Relaxed structures from a DFT study of interstitial H in amorphous In-Ga-Zn oxide (In:Ga:Zn = 2:3:1)

They can include metastable forms and reference structures, such as a clean host or a free molecule. Learned potentials proposed many of the starting structures, and made any amorphous part.

A periodic cell (Ga36HIn24O102Zn12, charge +1), relaxed in HSE06:
175
Lattice="13.0269 0 0 0 13.0269 0 0 0 13.0269" pbc="T T T"
O 0.76 0.566 0.046
O 9.528 1.721 0.04
O 6.531 6.321 0.119
Ga 9.555 8.787 0.18
Ga 3.869 9.724 0.179
O 11.259 9.639 0.395
O 3.205 8.001 0.544
Ga 9.925 0.041 0.577
O 5.52 10.65 0.573
O 3.25 0.191 0.743
Ga 1.925 11.931 0.851
O 8.429 12.083 0.927
In 4.31 3.929 1.111
Ga 4.836 12.362 1.071
O 5.992 2.581 1.206
Zn 6.791 9.207 1.222
In 9.989 3.368 1.306
O 2.442 3.075 1.422
Ga 12.598 4.768 1.433
O 0.595 6.343 1.352
O 12.04 2.899 1.455
In 12.71 0.901 1.84
O 3.333 10.915 1.807
Ga 6.583 6.208 1.945
O 9.338 8.193 1.903
O 0.422 11.788 1.939
O 10.757 0.316 2.242
O 10.835 5.167 2.235
Zn 3.882 7.384 2.219
In 12.359 10.027 2.179
O 5.88 7.892 2.38
O 6.02 13 2.405
O 8.166 5.536 2.533
Ga 7.521 11.87 2.529
O 5.316 5.005 2.639
Ga 6.664 1.751 2.688
O 8.56 2.466 2.698
Ga 9.703 6.578 2.755
O 2.876 5.943 3.018
O 0.92 9.008 2.954
O 7.448 10.067 2.989
Ga 1.705 3.059 3.079
O 0.455 4.396 3.232
In 1.072 6.929 3.337
O 0.885 1.42 3.456
O 10.77 10.227 3.507
In 2.651 10.223 3.587
Ga 9.104 9.341 3.673
O 3.626 8.423 3.864
O 8.134 12.783 3.944
In 9.709 1.063 3.995
Ga 4.059 5.01 4.033
O 12.178 6.725 4.016
Zn 5.599 9.207 4.022
In 7.96 4.057 4.089
O 6.237 2.708 4.205
O 3.181 3.37 4.231
O 9.523 7.613 4.32
In 11.811 4.726 4.385
H 12.167 2.005 4.487
O 11.296 2.426 4.545
O 4.654 10.834 4.559
O 9.831 4.759 4.939
O 1.522 11.142 4.974
In 1.218 0.142 5.129
Zn 11.42 8.019 5.109
Zn 11.233 11.208 5.124
O 3.347 0.483 5.191
O 7.226 5.5 5.322
O 8.62 2.3 5.498
O 1.626 7.158 5.549
O 8.713 10.073 5.465
O 4.348 5.866 5.631
Ga 3.446 7.692 5.582
Ga 4.653 12.296 5.601
Ga 3.202 2.244 5.689
O 9.969 12.694 5.777
O 12.425 12.657 5.844
O 5.337 8.266 5.893
O 6.212 0.129 6.036
Zn 9.037 6.36 5.954
In 7.99 12.035 5.978
O 12.021 9.616 6.08
O 1.421 2.022 6.173
In 6.638 2.147 6.205
Ga 6.242 6.637 6.318
In 10.192 3.228 6.456
O 12.175 4.33 6.564
In 1.033 9.968 6.63
O 2.987 9.188 6.681
O 10.746 7.169 6.768
O 4.559 2.687 6.864
O 2.011 4.548 7.005
O 7.775 7.494 6.998
Ga 7.988 9.254 6.983
Ga 11.187 0.115 7.114
Ga 4.765 9.698 7.139
O 6.558 10.425 7.144
Ga 0.62 3.348 7.153
Ga 1.504 6.315 7.17
O 4.276 11.603 7.374
In 4.057 4.822 7.613
O 11.005 1.805 7.724
O 9.472 4.693 7.779
O 5.89 5.759 7.922
In 11.086 8.89 7.919
O 1.234 11.67 7.884
O 3.117 6.713 8.008
O 7.18 2.759 8.136
O 8.136 12.596 8.111
In 11.291 5.764 8.206
O 9.208 9.646 8.338
O 0.217 6.702 8.379
Zn 6.174 11.875 8.531
O 11.23 11.909 8.538
Ga 2.918 12.117 8.519
O 12.983 9.441 8.62
O 2.869 0.963 8.665
Ga 4.49 1.919 8.678
O 0.391 2.87 8.893
O 4.855 8.921 8.859
Ga 8.248 4.031 8.962
O 5.623 0.633 9.175
Ga 12.929 11.503 9.183
O 4.124 3.587 9.301
Zn 11.188 2.591 9.497
Ga 3.618 7.693 9.464
In 9.278 11.453 9.486
In 7.626 1.15 9.562
Ga 6.395 6.394 9.563
O 10.814 7.449 9.555
Ga 1.436 1.568 9.65
Ga 0.387 7.953 9.75
O 9.232 2.695 9.924
O 11.526 4.706 9.972
O 0.368 0.125 10.093
O 7.215 7.955 10.111
O 3.111 11.325 10.086
O 7.634 5.214 10.216
Zn 9.148 8.331 10.247
O 2.139 8.502 10.233
O 6.739 10.894 10.21
O 4.669 6.404 10.371
Ga 5.945 9.288 10.361
O 10.11 10.07 10.859
Ga 1.943 10.27 10.896
O 0.068 10.678 10.894
O 8.572 12.802 10.909
O 1.675 5.39 10.988
In 0.164 3.897 11.065
In 3.432 4.299 11.086
O 11.902 2.194 11.239
O 1.851 2.544 11.168
O 7.087 2.34 11.317
In 11.289 6.316 11.429
O 12.985 7.574 11.484
Ga 12.549 0.584 11.701
Ga 8.829 2.758 11.74
O 4.769 8.88 11.702
Ga 11.518 10.605 11.879
Zn 8.088 5.825 12.133
O 9.559 7.278 12.082
In 7.287 11.6 12.153
O 4.27 2.759 12.285
Zn 4.854 6.98 12.35
O 11.269 12.409 12.412
Ga 5.843 1.827 12.517
O 5.822 0.023 12.616
O 9.159 4.309 12.645
O 12.259 4.923 12.627
O 2.255 10.53 12.645
In 1.64 6.679 12.662
O 7.966 9.6 12.788
Zn 2.483 1.764 12.913
O 3.657 5.453 12.863

A periodic cell (Ga36HIn24O102Zn12, charge +1), relaxed in r2SCAN:
175
Lattice="13.0269 0 0 0 13.0269 0 0 0 13.0269" pbc="T T T"
O 0.789 0.616 0.098
O 9.509 1.732 0.073
O 6.555 6.343 0.136
Ga 9.473 8.78 0.209
O 3.23 7.822 0.443
O 11.174 9.626 0.406
Ga 9.955 0.073 0.636
Ga 1.752 11.996 0.784
O 5.079 10.363 1.015
O 8.495 12.044 0.952
In 4.458 3.783 1.132
Ga 4.723 12.212 1.161
O 6.065 2.381 1.255
In 9.943 3.409 1.33
Zn 6.699 9.175 1.27
O 2.594 2.894 1.442
O 12.017 2.92 1.41
Ga 12.612 4.784 1.427
O 0.566 6.408 1.383
O 0.223 11.788 1.816
In 12.67 0.962 1.924
O 9.28 8.174 1.932
Ga 6.605 6.187 1.97
O 3.077 11.878 2.11
O 10.855 5.188 2.189
Zn 3.898 7.398 2.207
In 12.316 9.987 2.185
O 10.742 0.33 2.298
O 5.882 7.84 2.445
O 5.956 12.88 2.422
O 8.198 5.5 2.502
Ga 7.537 11.873 2.538
O 8.575 2.499 2.722
O 5.367 4.947 2.661
Ga 6.737 1.597 2.807
Ga 9.716 6.551 2.819
O 0.977 9.066 2.905
O 2.907 5.988 3.038
O 7.422 10.082 3.013
Ga 1.768 3.027 3.062
O 0.518 4.366 3.151
O 1.049 1.347 3.373
In 1.072 6.959 3.358
O 10.73 10.264 3.499
In 2.68 10.404 3.53
Ga 9.099 9.334 3.67
O 3.61 8.553 3.773
O 8.051 13.008 3.869
In 9.793 1.18 4.043
Ga 4.086 5.023 4.036
O 12.188 6.619 4.045
Zn 5.608 9.27 4.013
In 7.931 4.048 4.099
O 6.193 2.669 4.207
O 3.192 3.394 4.255
In 11.814 4.543 4.322
O 9.534 7.635 4.35
O 4.641 10.875 4.609
O 11.299 2.47 4.673
O 9.801 4.848 4.88
O 1.496 11.208 4.955
In 1.131 0.213 5.135
Zn 11.45 7.922 5.134
Zn 11.219 11.181 5.141
O 3.302 0.504 5.269
O 7.163 5.514 5.288
O 8.714 10.14 5.445
O 1.623 7.214 5.528
Ga 3.429 7.778 5.499
O 8.552 2.338 5.561
O 4.325 5.924 5.629
Ga 3.176 2.271 5.72
Ga 4.606 12.334 5.661
O 9.987 12.718 5.736
O 5.314 8.313 5.847
In 7.983 12.117 5.93
Zn 9.007 6.341 5.965
O 12.476 12.493 6.029
O 6.178 0.151 6.093
O 12.03 9.569 6.051
O 1.391 2.062 6.198
In 6.587 2.198 6.23
Ga 6.198 6.666 6.284
In 10.223 3.232 6.41
O 12.167 4.407 6.609
In 1.022 10.054 6.615
O 2.976 9.232 6.655
O 10.693 7.18 6.785
O 4.534 2.724 6.892
Ga 7.984 9.283 6.944
O 1.998 4.598 7.005
O 7.745 7.523 6.951
Ga 11.173 0.133 7.13
Ga 0.593 3.401 7.149
Ga 4.753 9.724 7.117
O 6.55 10.446 7.128
Ga 1.503 6.375 7.161
O 4.276 11.616 7.469
In 4.033 4.865 7.636
O 9.435 4.703 7.743
O 10.969 1.805 7.771
O 5.886 5.787 7.907
In 11.08 8.899 7.903
O 1.32 11.623 8.029
O 3.094 6.758 8.051
O 8.144 12.641 8.075
O 7.08 2.792 8.2
In 11.278 5.765 8.191
O 9.193 9.652 8.324
O 0.199 6.77 8.361
Zn 6.194 11.911 8.478
O 11.219 11.919 8.567
O 2.898 0.972 8.711
Ga 4.528 1.941 8.703
O 12.934 9.503 8.667
Ga 2.974 12.12 8.681
O 0.391 2.904 8.901
Ga 8.229 4.051 8.945
O 4.832 8.976 8.854
O 5.607 0.61 9.24
Ga 12.916 11.512 9.221
O 4.154 3.608 9.319
In 9.278 11.465 9.439
Zn 11.159 2.585 9.523
Ga 3.617 7.73 9.504
In 7.632 1.169 9.551
Ga 1.43 1.579 9.629
Ga 6.393 6.401 9.552
O 10.795 7.463 9.566
Ga 0.376 8 9.746
O 9.207 2.719 9.928
O 11.495 4.715 9.976
O 0.359 0.151 10.127
O 7.237 7.965 10.067
O 7.614 5.214 10.228
Zn 9.15 8.344 10.229
O 2.131 8.588 10.25
O 6.815 10.923 10.174
Ga 6.004 9.319 10.289
O 4.676 6.418 10.375
O 3.066 11.498 10.376
O 1.746 5.411 10.946
O 10.011 10.108 10.923
O 8.66 12.851 10.883
In 0.188 3.936 10.994
Ga 1.876 10.302 11.01
O 0.035 10.725 10.979
In 3.472 4.222 11.128
O 1.863 2.567 11.151
O 11.9 2.238 11.268
O 7.091 2.234 11.381
In 11.249 6.322 11.433
O 12.957 7.602 11.471
O 4.824 8.853 11.617
Ga 12.54 0.625 11.735
Ga 8.824 2.751 11.75
Ga 11.452 10.631 11.923
H 3.446 12.573 11.959
Zn 8.081 5.826 12.129
O 9.511 7.298 12.083
In 7.484 11.6 12.107
O 4.327 2.577 12.286
Zn 4.862 6.855 12.345
O 11.267 12.447 12.437
Ga 5.886 1.614 12.576
O 9.198 4.332 12.6
O 12.396 5.002 12.6
In 1.538 6.632 12.636
O 5.868 12.8 12.717
O 7.846 9.599 12.837
O 2.182 10.376 12.83
Zn 2.486 1.773 12.854
O 3.756 5.286 12.895
O 3.292 12.902 12.874
Ga 3.829 9.508 13.015

A periodic cell (Ga36HIn24O102Zn12, charge +1), relaxed in HSE06:
175
Lattice="13.0269 0 0 0 13.0269 0 0 0 13.0269" pbc="T T T"
O 0.788 0.604 0.107
O 9.534 1.733 0.069
O 6.625 6.494 0.171
Ga 9.48 8.773 0.211
O 3.215 7.762 0.407
O 11.177 9.631 0.385
Ga 9.969 0.082 0.644
Ga 1.747 11.96 0.79
O 8.508 12.058 0.931
O 5.038 10.293 1.021
In 4.519 3.695 1.167
Ga 4.717 12.143 1.171
O 6.106 2.303 1.281
In 9.952 3.407 1.328
Zn 6.69 9.147 1.252
O 12.018 2.926 1.395
Ga 12.591 4.795 1.433
O 0.556 6.409 1.393
O 2.626 2.884 1.462
O 0.21 11.781 1.801
In 12.679 0.973 1.919
O 9.313 8.173 1.929
Ga 6.588 6.197 1.986
O 3.063 11.825 2.114
O 10.841 5.188 2.2
Zn 3.88 7.396 2.2
In 12.301 9.995 2.169
O 10.758 0.351 2.3
O 5.939 12.823 2.421
O 8.174 5.526 2.541
O 5.859 7.842 2.476
Ga 7.543 11.866 2.505
O 8.61 2.535 2.734
O 5.353 4.947 2.664
Ga 9.705 6.553 2.821
Ga 6.774 1.537 2.856
O 0.942 9.067 2.909
O 7.446 10.084 2.983
Ga 1.771 3.033 3.062
O 0.501 4.349 3.141
O 2.888 6.004 3.055
O 1.041 1.354 3.373
In 1.063 6.971 3.363
O 10.735 10.272 3.491
In 2.653 10.398 3.554
Ga 9.105 9.346 3.659
O 8.033 0.045 3.8
O 3.572 8.557 3.77
In 9.801 1.211 4.036
Ga 4.069 5.034 4.037
Zn 5.575 9.265 4.005
In 7.938 4.052 4.107
O 12.206 6.603 4.066
O 6.22 2.654 4.215
O 3.186 3.402 4.263
In 11.817 4.546 4.334
O 9.545 7.653 4.342
O 4.62 10.863 4.638
O 11.293 2.49 4.687
O 9.807 4.853 4.893
O 1.483 11.228 4.964
In 1.139 0.233 5.135
Zn 11.452 7.919 5.132
Zn 11.235 11.195 5.13
O 3.305 0.517 5.278
O 7.166 5.49 5.318
O 8.682 10.175 5.422
O 1.628 7.196 5.534
Ga 3.419 7.776 5.496
O 8.557 2.345 5.57
O 4.321 5.924 5.63
Ga 3.183 2.283 5.728
Ga 4.605 12.34 5.662
O 9.976 12.737 5.707
O 5.292 8.308 5.843
In 7.985 12.144 5.914
Zn 9.003 6.357 5.955
O 12.037 9.577 6.048
O 12.463 12.541 5.998
O 6.188 0.161 6.051
O 1.401 2.07 6.204
In 6.595 2.207 6.239
Ga 6.19 6.665 6.273
In 10.219 3.247 6.414
O 12.18 4.406 6.618
O 2.955 9.235 6.645
In 1.017 10.071 6.617
O 10.702 7.177 6.787
O 4.538 2.73 6.906
O 7.733 7.551 6.906
Ga 7.97 9.309 6.924
O 2.013 4.594 7.034
Ga 11.163 0.163 7.105
Ga 4.735 9.735 7.097
O 6.53 10.452 7.118
Ga 0.603 3.404 7.165
Ga 1.514 6.37 7.165
O 4.263 11.629 7.465
In 4.037 4.877 7.671
O 10.954 1.82 7.772
O 9.465 4.694 7.775
O 5.883 5.799 7.902
In 11.074 8.896 7.885
O 1.309 11.627 8.029
O 3.09 6.757 8.069
O 8.139 12.644 8.057
O 7.111 2.794 8.197
In 11.295 5.766 8.185
O 9.204 9.674 8.283
O 0.21 6.769 8.362
Zn 6.196 11.906 8.479
O 11.219 11.951 8.543
O 12.914 9.513 8.647
O 2.889 0.978 8.731
Ga 4.511 1.947 8.709
Ga 2.962 12.13 8.678
O 4.815 9.001 8.839
O 0.4 2.911 8.914
Ga 8.244 4.051 8.962
O 5.617 0.627 9.205
Ga 12.902 11.532 9.211
O 4.144 3.608 9.345
In 9.291 11.478 9.402
In 7.629 1.17 9.544
Zn 11.153 2.604 9.533
Ga 6.401 6.413 9.541
O 10.8 7.473 9.548
Ga 3.623 7.749 9.503
Ga 1.422 1.588 9.65
Ga 0.371 8.025 9.716
O 9.197 2.722 9.96
O 11.528 4.736 9.977
O 7.24 7.984 10.033
O 0.354 0.156 10.132
O 7.613 5.225 10.227
Zn 9.155 8.364 10.222
O 2.121 8.601 10.228
O 6.801 10.92 10.174
Ga 5.992 9.319 10.27
O 4.696 6.452 10.355
O 3.039 11.511 10.371
O 8.653 12.837 10.846
O 10.014 10.133 10.889
In 0.19 3.94 11.035
Ga 1.861 10.308 10.997
O 0.021 10.727 10.956
O 1.779 5.367 11.083
O 1.858 2.559 11.176
In 3.491 4.155 11.187
O 11.926 2.244 11.264
O 7.08 2.173 11.4
In 11.255 6.341 11.401
O 12.953 7.615 11.439
O 4.81 8.853 11.593
Ga 12.547 0.629 11.741
Ga 8.787 2.736 11.775
Ga 11.44 10.645 11.907
H 3.426 12.527 11.973
Zn 8.086 5.844 12.14
O 9.533 7.308 12.066
In 7.509 11.587 12.084
O 4.326 2.473 12.316
Zn 4.906 6.831 12.321
O 11.271 12.455 12.435
Ga 5.891 1.536 12.602
O 9.128 4.31 12.64
O 12.36 5.032 12.604
In 1.464 6.692 12.638
O 5.872 12.726 12.727
O 7.868 9.61 12.843
O 2.164 10.341 12.816
Zn 2.493 1.738 12.88
O 4.001 5.185 12.884
O 3.285 12.844 12.89
Ga 3.803 9.461 12.992

A periodic cell (Ga36HIn24O102Zn12, charge +1), relaxed in r2SCAN:
175
Lattice="13.0269 0 0 0 13.0269 0 0 0 13.0269" pbc="T T T"
O 9.56 1.741 0.047
O 0.729 0.491 0.131
O 6.594 6.479 0.136
Ga 9.51 8.738 0.204
Ga 3.825 9.706 0.151
O 11.195 9.624 0.321
O 5.492 10.595 0.45
Ga 9.984 0.065 0.577
O 3.266 0.186 0.642
O 3.162 8.018 0.601
Ga 1.9 11.976 0.794
O 8.482 12.1 0.887
Ga 4.823 12.305 0.984
In 4.371 3.872 1.166
Zn 6.734 9.21 1.192
O 6.02 2.415 1.298
In 9.982 3.4 1.319
O 2.457 3.103 1.426
O 0.68 6.282 1.417
O 12.059 2.917 1.5
Ga 12.64 4.747 1.459
O 3.367 10.927 1.786
O 9.427 8.183 1.945
In 12.751 0.986 1.961
Ga 6.597 6.289 1.958
In 12.202 9.989 2.113
O 0.562 11.605 2.077
O 10.812 0.309 2.247
O 10.848 5.149 2.249
Zn 3.818 7.449 2.299
O 5.825 7.953 2.416
O 5.941 12.799 2.413
O 5.354 5.042 2.546
Ga 7.6 11.87 2.48
O 8.159 5.648 2.625
O 8.578 2.554 2.709
Ga 6.734 1.571 2.794
Ga 9.776 6.574 2.874
O 7.479 10.087 2.92
O 0.626 8.844 3.012
Ga 1.832 3.111 3.138
O 0.526 4.403 3.297
O 3.035 6.07 3.332
In 2.168 10.235 3.297
O 1.147 1.378 3.39
O 10.666 10.386 3.437
In 1.041 6.727 3.458
H 5.268 11.743 3.645
Ga 9.101 9.364 3.656
O 8.026 0.033 3.801
O 3.519 8.716 3.85
In 9.776 1.2 3.996
Zn 5.523 9.247 3.989
In 7.83 4.087 4.084
O 12.095 6.565 4.075
O 6.166 2.611 4.188
Ga 4.412 5.072 4.212
O 3.313 3.469 4.277
In 11.723 4.522 4.357
O 9.597 7.708 4.378
O 5.068 11.163 4.419
O 11.226 2.503 4.68
O 9.636 4.902 4.939
O 6.308 5.238 5.028
O 1.701 11.188 5.024
In 1.204 0.193 5.149
Zn 11.564 7.984 5.135
Zn 11.226 11.228 5.076
O 3.353 0.546 5.249
O 8.626 10.162 5.409
O 8.51 2.377 5.541
Ga 3.326 7.809 5.491
O 1.457 7.354 5.639
Ga 3.195 2.325 5.713
Ga 4.622 12.391 5.744
O 9.95 12.742 5.693
O 4.103 6.071 5.825
O 5.311 8.367 5.8
In 7.967 12.134 5.926
O 12.438 12.583 5.859
Zn 9.203 6.447 6.009
O 12.013 9.64 6.037
O 6.202 0.192 6.138
O 1.412 2.074 6.181
In 6.561 2.246 6.241
Ga 6.075 6.634 6.24
In 10.159 3.215 6.457
O 12.108 4.36 6.63
In 1.041 9.959 6.604
O 7.714 7.44 6.671
O 10.819 7.203 6.808
O 2.995 9.173 6.769
O 4.53 2.743 6.924
Ga 7.933 9.232 6.876
O 1.954 4.605 6.997
Ga 11.172 0.12 7.071
Ga 0.577 3.389 7.157
Ga 1.491 6.384 7.222
Ga 4.758 9.63 7.225
O 6.514 10.384 7.192
O 4.249 11.569 7.382
In 3.992 4.88 7.707
O 10.954 1.769 7.765
O 9.425 4.738 7.762
O 5.901 5.786 7.907
In 11.086 8.935 7.938
O 1.228 11.687 7.872
O 8.125 12.606 8.071
O 7.116 2.794 8.208
In 11.297 5.742 8.238
O 3.006 6.68 8.245
O 9.14 9.578 8.257
O 0.189 6.689 8.448
Zn 6.184 11.876 8.524
O 11.207 11.858 8.472
Ga 2.898 12.116 8.541
O 13 9.44 8.619
O 2.877 0.96 8.682
Ga 4.502 1.93 8.721
O 0.383 2.876 8.912
O 4.86 8.84 8.905
Ga 8.249 4.043 8.979
O 5.614 0.608 9.201
Ga 12.909 11.51 9.153
O 4.101 3.584 9.354
In 9.234 11.419 9.41
Zn 11.21 2.55 9.519
In 7.63 1.16 9.566
Ga 6.377 6.375 9.576
O 10.797 7.444 9.575
Ga 3.601 7.689 9.631
Ga 1.441 1.575 9.661
Ga 0.353 7.947 9.794
O 9.25 2.704 9.92
O 11.497 4.671 10.013
O 0.373 0.118 10.102
O 7.217 7.94 10.098
O 3.123 11.282 10.087
O 7.631 5.216 10.243
Zn 9.134 8.299 10.239
O 6.76 10.871 10.189
O 2.092 8.492 10.343
O 4.686 6.333 10.436
Ga 5.952 9.273 10.382
O 10.083 10.049 10.766
Ga 1.898 10.282 10.895
O 0.031 10.687 10.874
O 8.604 12.796 10.871
O 1.687 5.392 11.024
In 0.176 3.897 11.086
In 3.474 4.333 11.149
O 1.855 2.518 11.209
O 11.911 2.179 11.281
O 7.113 2.341 11.347
In 11.252 6.282 11.458
O 12.934 7.574 11.535
O 4.679 8.814 11.639
Ga 12.562 0.561 11.726
Ga 8.86 2.773 11.738
Ga 11.462 10.594 11.814
Zn 8.073 5.836 12.133
O 9.524 7.269 12.082
In 7.337 11.592 12.12
O 4.33 2.764 12.322
Zn 4.856 6.96 12.409
O 11.266 12.386 12.392
Ga 5.895 1.799 12.566
O 9.179 4.342 12.631
O 5.859 13.017 12.586
O 12.273 4.921 12.664
In 1.627 6.699 12.681
O 2.195 10.521 12.652
O 7.95 9.585 12.784
Zn 2.51 1.793 12.929
O 3.685 5.46 12.94

A periodic cell (Ga36HIn24O102Zn12, charge +1), relaxed in HSE06:
175
Lattice="13.0269 0 0 0 13.0269 0 0 0 13.0269" pbc="T T T"
O 9.579 1.751 0.051
Ga 3.804 9.672 0.145
O 0.717 0.494 0.159
O 6.61 6.516 0.157
Ga 9.512 8.739 0.196
O 11.197 9.626 0.305
O 5.454 10.554 0.463
O 3.265 0.134 0.626
Ga 9.999 0.081 0.586
O 3.151 7.978 0.589
Ga 1.896 11.94 0.806
O 8.494 12.121 0.867
Ga 4.82 12.265 0.986
In 4.397 3.841 1.165
Zn 6.738 9.221 1.199
O 6.032 2.382 1.309
In 9.966 3.417 1.323
O 0.691 6.265 1.418
O 12.037 2.942 1.491
O 2.498 3.074 1.45
Ga 12.614 4.765 1.46
O 3.329 10.887 1.794
O 9.445 8.186 1.932
In 12.743 1.034 1.958
Ga 6.579 6.297 1.973
In 12.198 9.964 2.095
O 0.555 11.556 2.062
O 10.823 0.339 2.253
O 10.834 5.166 2.255
Zn 3.808 7.449 2.305
O 5.815 7.963 2.433
O 5.931 12.769 2.413
O 5.333 5.046 2.537
Ga 7.609 11.884 2.454
O 8.59 2.593 2.72
O 8.139 5.671 2.653
Ga 6.742 1.557 2.82
Ga 9.757 6.585 2.864
O 7.528 10.109 2.89
O 0.603 8.817 3.007
Ga 1.839 3.115 3.145
O 0.516 4.387 3.288
O 3.029 6.075 3.349
In 2.126 10.216 3.298
O 1.131 1.385 3.39
O 10.692 10.385 3.435
In 1.042 6.708 3.459
Ga 9.119 9.385 3.65
H 5.289 11.74 3.645
O 8.02 0.083 3.753
O 3.482 8.711 3.862
In 9.772 1.232 3.991
Zn 5.466 9.24 3.999
In 7.829 4.098 4.097
O 12.122 6.543 4.097
O 6.182 2.612 4.201
Ga 4.407 5.072 4.216
O 3.31 3.469 4.292
In 11.722 4.527 4.363
O 9.624 7.73 4.361
O 5.076 11.165 4.416
O 11.21 2.526 4.683
O 9.632 4.91 4.951
O 6.3 5.253 5.012
O 1.663 11.193 5.007
In 1.21 0.203 5.14
Zn 11.586 7.98 5.133
Zn 11.259 11.239 5.067
O 3.355 0.543 5.267
O 8.603 10.184 5.399
O 8.509 2.395 5.548
Ga 3.308 7.797 5.5
O 1.462 7.316 5.645
Ga 3.202 2.323 5.723
Ga 4.632 12.389 5.742
O 9.952 12.758 5.669
O 4.1 6.061 5.835
O 5.28 8.361 5.81
O 12.44 12.619 5.849
In 7.983 12.149 5.918
Zn 9.211 6.48 5.989
O 12.031 9.644 6.04
O 6.22 0.189 6.105
O 1.419 2.075 6.179
In 6.569 2.238 6.248
Ga 6.066 6.637 6.234
In 10.154 3.233 6.457
O 12.118 4.355 6.636
O 7.705 7.461 6.632
In 1.04 9.988 6.613
O 10.83 7.199 6.807
O 2.971 9.176 6.763
O 4.54 2.737 6.932
Ga 7.925 9.249 6.869
O 1.964 4.592 7.035
Ga 11.17 0.147 7.051
Ga 0.583 3.382 7.165
Ga 1.497 6.369 7.231
Ga 4.738 9.627 7.229
O 6.495 10.371 7.201
O 4.237 11.57 7.373
In 3.998 4.889 7.726
O 10.933 1.783 7.759
O 9.45 4.729 7.788
O 5.902 5.795 7.901
In 11.091 8.921 7.926
O 1.226 11.692 7.882
O 8.126 12.596 8.056
O 7.149 2.789 8.202
In 11.309 5.742 8.234
O 9.159 9.592 8.228
O 3.007 6.676 8.256
O 0.191 6.699 8.443
Zn 6.196 11.861 8.536
O 11.215 11.899 8.462
Ga 2.897 12.128 8.54
O 12.981 9.451 8.615
O 2.874 0.967 8.7
Ga 4.496 1.931 8.723
O 0.38 2.862 8.912
O 4.844 8.847 8.907
Ga 8.264 4.04 8.991
O 5.627 0.618 9.17
Ga 12.904 11.526 9.155
O 4.11 3.586 9.363
In 9.265 11.432 9.377
Zn 11.208 2.559 9.521
In 7.632 1.161 9.557
Ga 6.379 6.376 9.57
O 10.8 7.45 9.564
Ga 3.602 7.689 9.638
Ga 1.436 1.578 9.678
Ga 0.358 7.963 9.779
O 9.246 2.706 9.945
O 11.52 4.691 10.013
O 0.38 0.119 10.12
O 7.215 7.945 10.082
O 3.104 11.304 10.088
O 7.625 5.215 10.241
Zn 9.138 8.313 10.233
O 6.731 10.864 10.208
O 2.089 8.512 10.31
O 4.694 6.336 10.424
Ga 5.938 9.263 10.385
O 10.084 10.073 10.748
O 8.601 12.784 10.829
Ga 1.893 10.289 10.888
O 0.024 10.692 10.866
In 0.167 3.898 11.106
O 1.695 5.362 11.068
O 1.85 2.517 11.225
In 3.468 4.287 11.167
O 11.933 2.179 11.275
O 7.11 2.296 11.358
In 11.273 6.307 11.437
O 12.958 7.568 11.518
O 4.664 8.791 11.631
Ga 12.572 0.566 11.739
Ga 8.839 2.765 11.755
Ga 11.456 10.609 11.807
Zn 8.075 5.848 12.136
O 9.541 7.274 12.068
In 7.366 11.593 12.1
O 4.336 2.72 12.333
Zn 4.867 6.929 12.396
O 11.268 12.396 12.393
Ga 5.898 1.757 12.581
O 2.189 10.499 12.644
O 5.876 12.977 12.603
O 9.126 4.328 12.659
O 12.255 4.944 12.661
In 1.62 6.684 12.687
O 7.962 9.601 12.786
Zn 2.52 1.766 12.949
O 3.729 5.411 12.929
